Relaxed structures from a DFT study of randomly placed Ru atoms on Al sites in Ru2Al3 (I4/mmm); 12.0 per 100 lattice sites, or 20% of the Al sites

They can include metastable forms, forms that only their symmetry keeps from distorting, and reference structures, such as a clean host or a free molecule. Many lattices were held, and may come from another functional. Learned potentials proposed many of the starting structures, and made any amorphous part.

A periodic cell (96 Al and 104 Ru atoms), relaxed in PBEsol with the lattice free:
200
Lattice="12.1942 -6.0879 0.0101 -6.1091 -12.1999 -0.0023 -0.0104 0.0027 -14.5498" pbc="T T T"
Ru -0.072 -15.21 -14.496
Ru -3.068 -12.171 -14.543
Al -0.065 -12.204 -14.52
Al 6.03 -9.191 -14.527
Ru -3.048 -6.295 -14.455
Al 3.065 -6.106 -14.473
Al 6.066 -6.138 -14.463
Ru 9.172 -6.177 -14.36
Al 3.039 -2.993 -14.443
Ru -1.288 -7.726 -13.318
Ru 4.577 -16.731 -13.185
Ru 7.402 -13.695 -13.165
Ru 7.626 -4.526 -13.152
Ru 4.55 -13.687 -13.067
Ru -4.632 -10.604 -13.113
Ru 10.748 -7.712 -13.051
Ru 1.494 -7.602 -13.136
Ru -1.548 -4.59 -13.137
Ru 1.491 -13.7 -13.006
Ru 1.52 -10.687 -13.009
Ru 4.561 -10.662 -12.961
Ru 7.666 -10.723 -13.037
Ru -1.524 -10.596 -13.016
Ru 7.605 -7.753 -13.009
Ru 1.397 -4.602 -13.014
Ru -1.584 -13.712 -12.915
Ru 4.597 -7.614 -12.921
Ru 4.549 -4.556 -12.919
Ru 1.467 -1.479 -12.937
Al -3.097 -9.01 -11.942
Al 3.058 -15.233 -11.816
Ru -2.925 -6.332 -11.799
Ru 9.155 -6.08 -11.784
Al 5.999 -18.134 -11.723
Al 5.986 -15.221 -11.701
Al -0.007 -12.177 -11.68
Al 3.047 -12.211 -11.706
Al 6.101 -12.164 -11.662
Al -3.107 -12.087 -11.736
Al 9.227 -9.18 -11.661
Al 0.109 -9.087 -11.696
Al 2.982 -9.101 -11.744
Al 2.942 -6.079 -11.74
Al 6.198 -6.025 -11.696
Al 6.142 -3.072 -11.686
Al 6.122 -9.227 -11.628
Ru -0.301 -6.28 -11.586
Al -0.042 -3.165 -11.581
Al 2.9 -3.138 -11.641
Ru 7.635 -13.779 -10.316
Ru 1.54 -7.517 -10.251
Ru 7.829 -4.496 -10.254
Ru 4.397 -16.652 -10.249
Al 10.676 -7.415 -10.156
Ru 1.303 -4.823 -10.165
Al 1.528 -13.767 -10.064
Al -1.585 -13.73 -10.117
Al 1.528 -10.658 -10.057
Al 4.541 -10.678 -10.056
Al -1.53 -10.569 -10.116
Al -4.639 -10.494 -10.108
Al 4.546 -7.605 -10.136
Al 7.649 -7.509 -10.147
Ru -1.584 -4.652 -10.074
Al 4.584 -4.609 -10.144
Al 1.462 -1.445 -10.129
Al 4.594 -13.747 -10.014
Al 7.867 -10.798 -10.037
Al -1.642 -7.727 -10.04
Ru -3.086 -12.1 -8.899
Ru 2.95 -3.104 -8.895
Ru 6.1 -18.2 -8.772
Ru -0.066 -12.199 -8.827
Ru 3.035 -12.216 -8.8
Ru 6.158 -9.171 -8.831
Ru 0.012 -9.142 -8.761
Ru 3.044 -9.137 -8.769
Ru 9.217 -8.873 -8.793
Ru 3.024 -6.105 -8.758
Ru 6.118 -6.101 -8.808
Ru 6.072 -3.035 -8.791
Ru -0.059 -2.917 -8.773
Ru 6.052 -15.215 -8.676
Ru 6.194 -12.176 -8.744
Ru -3.103 -9.158 -8.65
Ru -0.129 -6.269 -8.707
Ru 9.133 -6.04 -8.671
Ru 3.038 -15.223 -8.609
Ru -3.062 -6.298 -8.586
Ru -1.685 -4.535 -7.457
Al 4.577 -7.691 -7.371
Al 1.402 -4.553 -7.378
Al 4.561 -4.496 -7.406
Ru -1.772 -13.689 -7.317
Al 1.423 -13.671 -7.273
Al 1.501 -10.681 -7.253
Al 4.532 -10.722 -7.295
Ru 7.808 -10.477 -7.27
Al 1.517 -7.688 -7.261
Al 7.58 -4.587 -7.311
Ru 1.731 -1.451 -7.299
Al 4.606 -16.764 -7.234
Al 4.597 -13.656 -7.215
Al 7.555 -13.743 -7.156
Al -4.599 -10.666 -7.214
Al -1.512 -10.691 -7.233
Al 10.793 -7.507 -7.233
Al -1.549 -7.75 -7.145
Ru 7.621 -7.768 -7.116
Ru 6.003 -6.068 -5.98
Ru 3.098 -6.014 -5.974
Ru -0.01 -6.057 -5.865
Ru 2.949 -15.317 -5.81
Ru 5.945 -9.173 -5.847
Ru 9.145 -6.117 -5.775
Ru 3.036 -3.176 -5.847
Ru 0.045 -3.057 -5.831
Ru 6.034 -3.144 -5.844
Ru 6.049 -15.238 -5.683
Ru -6.047 -12.192 -5.698
Ru -0.059 -12.231 -5.73
Ru 3.007 -12.211 -5.749
Ru 6.092 -12.126 -5.731
Ru 0.026 -9.142 -5.682
Ru 3.059 -9.105 -5.719
Ru 9.361 -9.032 -5.716
Ru -3.043 -6.075 -5.735
Ru -3.064 -12.158 -5.649
Ru -3.058 -9.152 -5.634
Al 7.631 -10.531 -4.559
Al -1.539 -13.824 -4.499
Al 1.472 -13.794 -4.513
Al 4.482 -13.752 -4.463
Al 1.537 -10.688 -4.452
Al 1.567 -7.485 -4.501
Al 4.587 -7.498 -4.478
Al -1.439 -4.584 -4.455
Al 1.553 -1.612 -4.472
Al 4.484 -16.763 -4.422
Al 7.58 -13.693 -4.405
Al 4.507 -10.677 -4.422
Al -4.617 -10.618 -4.376
Al -1.491 -10.641 -4.399
Al -1.481 -7.578 -4.411
Ru 7.467 -7.558 -4.432
Al 10.77 -7.572 -4.363
Ru 1.683 -4.679 -4.294
Ru 4.568 -4.703 -4.266
Ru 7.5 -4.701 -4.319
Ru 2.891 -15.299 -3.011
Al 5.976 -15.23 -2.856
Al 6.08 -12.121 -2.868
Al 0.076 -9.123 -2.87
Al 9.089 -9.063 -2.862
Al 3.011 -12.254 -2.832
Al -6.084 -12.187 -2.812
Al -3.051 -12.19 -2.844
Al -0.015 -12.224 -2.826
Al 9.131 -12.125 -2.833
Al -3.035 -9.118 -2.82
Al 3.049 -9.09 -2.839
Al 6.13 -9.085 -2.811
Al 9.033 -6.171 -2.813
Al 0.106 -5.997 -2.792
Al 0.104 -3.152 -2.812
Al 3.091 -3.159 -2.766
Al 6.108 -3.155 -2.77
Al 6.108 -6.113 -2.707
Al 3.077 -6.039 -2.687
Ru 7.573 -13.688 -1.582
Ru 1.537 -10.7 -1.585
Ru -4.581 -10.631 -1.561
Ru 4.556 -10.647 -1.578
Ru -1.484 -7.605 -1.588
Ru 4.483 -16.789 -1.535
Ru 1.488 -13.753 -1.481
Ru -1.55 -13.723 -1.533
Ru 4.536 -13.698 -1.547
Ru 7.633 -10.667 -1.493
Ru -1.541 -10.649 -1.533
Ru 1.548 -7.608 -1.531
Ru 4.572 -7.617 -1.46
Ru 10.702 -7.623 -1.548
Ru -1.531 -4.568 -1.535
Ru 1.569 -1.515 -1.531
Ru 7.661 -4.604 -1.379
Ru 1.587 -4.539 -1.356
Ru 7.623 -7.636 -1.35
Ru 4.607 -4.563 -1.324
Al 6.037 -15.234 -0.113
Al 0.127 -9.265 -0.104
Al 0.039 -6.042 -0.067
Al 3.043 -15.18 -0.048
Al 3.042 -12.166 0.004
Al 6.028 -12.116 -0.044
Al 3.07 -9.165 0.005
Al 9.164 -9.164 -0.03
Ru -3.108 -8.919 -0.001
Al 0.048 -3.037 -0.024
Al 0.035 -0.016 -0.048

A periodic cell (96 Al and 104 Ru atoms), relaxed in PBEsol with the lattice free:
200
Lattice="-12.1244 -0.0092 0.0009 -0.0011 -0.0138 14.7641 0.0115 15.0752 -0.0149" pbc="T T T"
Al -9.066 0.022 0.026
Al -9.101 6.011 0.042
Al -6.047 6.035 -0.005
Ru -0.024 8.839 0.049
Al -3.004 9.062 0.038
Al -6.067 9.043 0.135
Al -3.042 11.987 0.053
Al -0.019 11.979 0.059
Ru -6.044 12.092 0.134
Al -6.076 15.059 0.061
Al -9.073 9.035 0.182
Al -9.02 11.978 0.195
Ru -10.608 1.53 1.338
Ru -1.492 1.512 1.256
Ru -4.488 4.477 1.319
Ru -7.579 4.482 1.361
Ru -1.502 4.549 1.372
Ru -10.627 13.591 1.391
Ru -1.502 13.567 1.405
Ru -4.507 1.488 1.479
Ru -10.649 4.523 1.488
Ru -4.53 10.555 1.541
Ru -7.597 1.503 1.558
Ru -7.569 7.488 1.65
Ru -4.497 7.498 1.554
Ru -10.63 10.49 1.638
Ru -1.492 10.513 1.589
Ru -7.571 13.603 1.649
Ru -4.491 13.612 1.619
Ru -10.609 7.477 1.659
Ru -1.545 7.499 1.662
Ru -7.579 10.548 1.707
Al -0.039 0.083 2.682
Al -0.064 2.962 2.676
Al -5.998 3.052 2.675
Al -2.879 0.108 2.838
Al -2.972 3.005 2.751
Al -9.109 3.056 2.822
Al -5.996 5.881 2.764
Al -9.234 0.042 2.85
Al -6.017 0.078 2.929
Al -9.039 5.867 2.9
Al -3.071 5.86 2.865
Al -0.044 5.919 2.873
Al -5.994 8.998 2.917
Al -3.06 9.025 2.909
Al -0.013 9.012 2.931
Al -6.02 12.09 2.876
Al -2.956 12.101 2.854
Al -12.099 12.151 2.853
Al -9.198 12.155 2.948
Al -9.076 8.992 2.984
Ru -1.416 1.598 4.311
Ru -7.375 4.398 4.303
Ru -4.589 4.37 4.326
Ru -4.46 10.604 4.305
Ru -10.801 13.803 4.34
Al -7.552 10.57 4.447
Al -7.579 1.628 4.528
Al -10.61 7.429 4.523
Al -7.519 7.396 4.498
Al -4.531 7.416 4.538
Al -1.553 7.45 4.548
Al -10.64 10.558 4.519
Al -1.532 10.576 4.526
Al -7.598 13.638 4.464
Al -4.445 13.599 4.481
Al -10.779 1.488 4.594
Al -4.438 1.653 4.555
Al -1.555 4.35 4.635
Al -10.666 4.448 4.59
Al -1.414 13.726 4.607
Ru -6.038 0.077 5.723
Ru -9.073 9.005 5.729
Ru -6.015 9.038 5.743
Ru -9.119 12.099 5.733
Ru -9.055 5.923 5.81
Ru -3.042 9.039 5.836
Ru -0.015 9.021 5.787
Ru -6.026 12.07 5.764
Ru -9.117 0.056 5.87
Ru -2.981 0.068 5.944
Ru -9.122 3.02 5.881
Ru -6.032 5.892 5.892
Ru -3.052 5.954 5.892
Ru -0.032 5.971 5.853
Ru -12.112 12.071 5.884
Ru -2.988 12.088 5.884
Ru -6.076 3.074 6.033
Ru -0.02 0.039 6.135
Ru -3.022 3.011 6.077
Ru -0.021 2.981 6.075
Al -7.602 10.549 7.214
Al -7.593 13.602 7.243
Al -4.555 13.581 7.205
Al -10.618 7.521 7.313
Al -7.586 7.519 7.265
Ru -10.569 10.508 7.325
Al -4.571 10.521 7.267
Al -1.489 10.521 7.341
Al -10.531 13.534 7.324
Ru -7.602 1.483 7.375
Al -4.578 1.521 7.393
Al -7.643 4.481 7.434
Al -4.511 7.549 7.352
Al -1.531 7.528 7.388
Al -1.532 1.536 7.542
Al -10.556 1.56 7.5
Al -10.616 4.515 7.464
Al -4.501 4.512 7.481
Al -1.502 4.531 7.512
Ru -1.534 13.585 7.583
Ru -6.078 6.059 8.746
Ru -9.076 9.02 8.743
Ru -6.078 9.1 8.723
Ru -6.043 12.128 8.738
Ru -6.001 14.962 8.728
Ru -9.107 6.08 8.846
Ru -12.066 12.042 8.77
Ru -3.226 12.041 8.773
Ru -9 12.061 8.757
Ru -6.032 2.961 8.95
Ru -12.113 6.11 8.945
Ru 0.004 9.037 8.855
Ru -3.061 9.148 8.918
Ru -12.054 15 8.905
Ru -9.041 15.012 8.91
Ru -3.236 15.012 8.853
Ru -9.04 2.984 9.049
Ru -3.04 6.067 8.971
Ru -3.095 2.932 9.067
Ru -12.107 2.994 9.084
Al -7.566 7.58 10.126
Al -4.651 7.612 10.117
Al -10.544 10.487 10.135
Al -7.5 10.597 10.138
Al -7.47 1.34 10.244
Al -7.483 4.61 10.213
Al -1.48 10.684 10.203
Al -10.539 13.461 10.176
Al -1.464 1.333 10.347
Al -10.621 1.41 10.347
Al -10.584 4.625 10.261
Al -4.657 4.603 10.259
Al -1.529 4.56 10.277
Al -1.527 7.617 10.265
Ru -1.61 13.481 10.261
Ru -4.731 10.658 10.413
Ru -7.467 13.514 10.435
Ru -4.661 13.497 10.395
Ru -4.675 1.296 10.473
Ru -10.488 7.62 10.508
Ru -6.118 6.254 11.712
Ru -6.139 8.981 11.724
Ru -9.11 11.908 11.664
Ru -11.924 12.048 11.715
Al -12.11 3.034 11.841
Al -9.033 3.033 11.817
Al -3.115 2.962 11.819
Al -3.134 6.082 11.835
Al -3.133 9.161 11.849
Ru -12.025 14.738 11.823
Al -6.036 2.973 11.919
Al -12.068 6.133 11.936
Al -8.991 6.119 11.912
Al -8.996 9.134 11.932
Al -3.134 12.005 11.884
Al -9.106 14.912 11.884
Al -3.034 14.931 11.871
Al -12.04 9.101 11.951
Al -6.059 14.943 12.027
Al -6.133 12.013 12.059
Ru -10.567 1.512 13.126
Ru -1.507 1.46 13.111
Ru -1.521 4.577 13.11
Ru -1.595 7.597 13.132
Ru -7.609 1.456 13.213
Ru -7.533 4.545 13.183
Ru -10.581 4.577 13.189
Ru -4.585 4.558 13.171
Ru -1.528 13.403 13.212
Ru -4.532 1.436 13.286
Ru -10.499 7.584 13.341
Ru -4.613 7.595 13.275
Ru -4.615 10.498 13.343
Ru -1.485 10.548 13.254
Ru -7.551 7.566 13.404
Ru -10.591 10.537 13.428
Ru -7.578 10.523 13.437
Ru -10.469 13.333 13.364
Ru -7.651 13.486 13.369
Ru -4.537 13.502 13.393
Ru -12.06 14.977 14.436
Al -12.112 3.046 14.627
Al -3.01 3.015 14.629
Ru -6.066 2.915 14.689
Al -9.081 3.025 14.693
Al -3.007 6.037 14.701
Ru -0.031 6.231 14.733
Al -3.005 15.037 14.727

A periodic cell (96 Al and 104 Ru atoms), relaxed in PBEsol with the lattice free:
200
Lattice="12.1137 -6.0688 -0.0052 -6.0391 -12.1019 0.0137 0.0149 -3.0171 -14.7197" pbc="T T T"
Al 3.107 -18.118 -14.707
Al -2.96 -15.102 -14.655
Al 3.069 -15.109 -14.695
Al 9.095 -15.147 -14.716
Al -2.973 -12.111 -14.66
Al 6.059 -12.119 -14.671
Al 6.062 -9.106 -14.71
Al 12.1 -9.108 -14.674
Al 6.071 -18.161 -14.605
Al 6.072 -15.131 -14.631
Ru -1.44 -10.6 -13.298
Ru -1.468 -7.55 -13.348
Ru 1.567 -7.541 -13.31
Ru 7.586 -7.517 -13.34
Ru 1.546 -4.547 -13.301
Ru 4.512 -19.691 -13.228
Ru -1.47 -16.725 -13.164
Ru 1.514 -16.688 -13.245
Ru -1.451 -13.615 -13.167
Ru 1.517 -13.61 -13.226
Ru 7.609 -13.605 -13.161
Ru 1.517 -10.59 -13.249
Ru 7.612 -10.574 -13.244
Ru 10.61 -10.581 -13.241
Ru 4.58 -10.53 -13.166
Ru 4.611 -7.546 -13.164
Ru 4.506 -16.673 -13.113
Ru 7.605 -16.67 -13.12
Ru -4.503 -13.66 -13.133
Ru 4.538 -13.603 -13.119
Al 0.022 -9.05 -12.004
Al 0.034 -6.058 -11.952
Al 6.051 -18.208 -11.853
Al 0.039 -15.169 -11.889
Al 2.972 -15.146 -11.871
Al 6.09 -15.12 -11.865
Al 9.167 -12.15 -11.887
Al 2.988 -12.049 -11.867
Al 6.094 -12.036 -11.865
Al -2.933 -9.052 -11.921
Al 3.01 -9.048 -11.912
Al 8.991 -9.032 -11.906
Al -2.999 -15.203 -11.837
Al -2.915 -12.061 -11.84
Ru -0.009 -12.049 -11.67
Ru 6.208 -8.941 -11.671
Ru 6.233 -6.201 -11.692
Ru 2.962 -6.064 -11.67
Ru 0.033 -3.087 -11.683
Ru 2.924 -18.255 -11.649
Ru 10.613 -7.718 -10.503
Ru -1.396 -10.425 -10.397
Ru -1.368 -7.647 -10.409
Ru 4.397 -7.567 -10.395
Al 4.524 -16.634 -10.288
Al 4.537 -13.582 -10.286
Al 7.622 -16.634 -10.243
Al -4.523 -13.644 -10.181
Al -1.441 -13.618 -10.191
Al 1.445 -13.567 -10.192
Al 7.624 -13.608 -10.232
Al 10.652 -10.624 -10.209
Al 4.598 -10.445 -10.234
Al 4.572 -4.65 -10.233
Al 1.504 -4.579 -10.157
Al 1.504 -16.735 -10.107
Al 1.438 -10.559 -10.143
Al 7.579 -10.515 -10.14
Al 7.546 -7.594 -10.052
Al 1.474 -7.523 -10.125
Ru 6.009 -18.186 -8.974
Ru 6.039 -15.137 -8.991
Ru 3.031 -12.056 -8.961
Ru 6.07 -12.064 -8.973
Ru 3.184 -18.24 -8.875
Ru -2.982 -15.137 -8.91
Ru 3.012 -15.118 -8.946
Ru -2.988 -12.069 -8.937
Ru 9.141 -12.108 -8.946
Ru -2.961 -9.029 -8.863
Ru 0.026 -15.187 -8.842
Ru -0.044 -12.051 -8.803
Ru 2.995 -9.062 -8.824
Ru 9.151 -9.05 -8.802
Ru -0.01 -6.059 -8.763
Ru 3 -6.038 -8.756
Ru 0.024 -3.06 -8.789
Ru -0.032 -9.06 -8.73
Ru 6.066 -9.03 -8.726
Ru 5.984 -6.084 -8.748
Al 7.543 -16.663 -7.47
Al 4.6 -13.542 -7.498
Ru -4.54 -13.617 -7.395
Al -1.514 -13.62 -7.37
Al 1.488 -13.563 -7.414
Al 7.564 -13.593 -7.44
Al 4.537 -10.597 -7.378
Al 7.609 -10.602 -7.366
Al 10.681 -7.65 -7.358
Al 4.5 -4.495 -7.354
Ru 1.707 -16.8 -7.264
Ru 4.357 -16.67 -7.331
Al -1.494 -10.593 -7.314
Al 1.532 -10.615 -7.278
Al 4.492 -7.569 -7.323
Al -1.499 -7.528 -7.301
Ru 7.66 -7.394 -7.283
Al -1.506 -4.55 -7.287
Al 1.52 -4.516 -7.268
Al 1.515 -7.548 -7.248
Ru 3.05 -14.943 -6.059
Ru 6.029 -18.162 -5.992
Ru 6.033 -15.121 -6.039
Ru -3.032 -12.1 -5.963
Ru 3.071 -12.134 -5.868
Ru 6.061 -12.11 -5.892
Ru 9.06 -12.117 -5.923
Ru -3.044 -9.075 -5.923
Ru 6.065 -9.055 -5.898
Ru 5.987 -5.998 -5.878
Ru 0.091 -15.162 -5.837
Ru 0.047 -12.172 -5.783
Ru 3.084 -9.066 -5.784
Ru 9.101 -9.037 -5.782
Ru 3.058 -6.035 -5.793
Ru 3.029 -2.998 -5.825
Ru 0.001 -9.098 -5.724
Ru 9.224 -6.199 -5.717
Ru 0.01 -6.046 -5.718
Ru 0.005 -3.044 -5.733
Al -4.558 -10.561 -4.658
Al 4.567 -16.533 -4.572
Al 7.543 -13.676 -4.588
Al -4.536 -13.538 -4.556
Al 4.614 -13.67 -4.519
Al -1.535 -13.563 -4.502
Al 1.566 -10.652 -4.485
Al -1.559 -10.635 -4.521
Al 4.594 -10.616 -4.529
Al 7.577 -10.624 -4.548
Al -1.6 -7.566 -4.509
Al 1.557 -7.581 -4.467
Al 7.475 -7.558 -4.497
Al 4.545 -4.516 -4.49
Ru 1.723 -16.506 -4.42
Al 10.733 -7.575 -4.371
Al -1.599 -4.606 -4.442
Al 1.556 -4.536 -4.443
Ru 1.668 -13.761 -4.301
Ru 4.662 -7.54 -4.294
Ru 6.2 -17.98 -3.053
Ru 6.113 -15.226 -3.035
Ru -0.057 -15.14 -3.015
Ru 8.936 -12.224 -3.009
Ru -3.127 -12.044 -3.04
Ru 6.07 -9.128 -3.017
Al 0.042 -12.197 -2.86
Al -0.008 -9.111 -2.862
Al 9.018 -9.102 -2.859
Al -0.022 -6.09 -2.872
Al 9.071 -5.998 -2.867
Al 6.116 -5.925 -2.856
Al 3.046 -12.194 -2.78
Al 6.157 -12.156 -2.809
Al -3.143 -9.127 -2.818
Al 3.116 -9.081 -2.841
Al 3.105 -6.112 -2.816
Al 0.039 -3.026 -2.803
Al 3.083 -2.946 -2.819
Al 3.103 -15.158 -2.742
Ru 1.549 -10.615 -1.571
Ru 1.536 -7.59 -1.574
Ru 10.622 -7.533 -1.595
Ru -1.549 -4.56 -1.583
Ru 1.556 -4.543 -1.589
Ru -1.543 -10.629 -1.523
Ru 4.601 -10.631 -1.515
Ru -1.56 -7.588 -1.534
Ru 4.618 -7.591 -1.467
Ru 7.551 -7.591 -1.521
Ru 1.51 -1.403 -1.481
Ru 4.65 -16.678 -1.443
Ru 1.507 -13.673 -1.446
Ru 7.553 -13.69 -1.392
Ru -1.525 -13.57 -1.438
Ru 4.623 -13.645 -1.435
Ru -4.578 -10.612 -1.355
Ru 7.587 -10.627 -1.44
Ru 4.536 -4.545 -1.435
Ru 7.569 -4.517 -1.443
Al 0.019 -6.068 -0.092
Al 9.101 -6.11 -0.051
Ru -0.024 -3.037 -0.077
Al 0.024 -12.082 -0.01
Al 0.028 -9.108 -0.039
Al 3.056 -9.093 -0.003
Al 9.097 -9.085 -0.036
Al 3.028 -6.102 -0.019
Al 3.034 -3.037 -0.011
Al 6.019 -3.021 -0.027
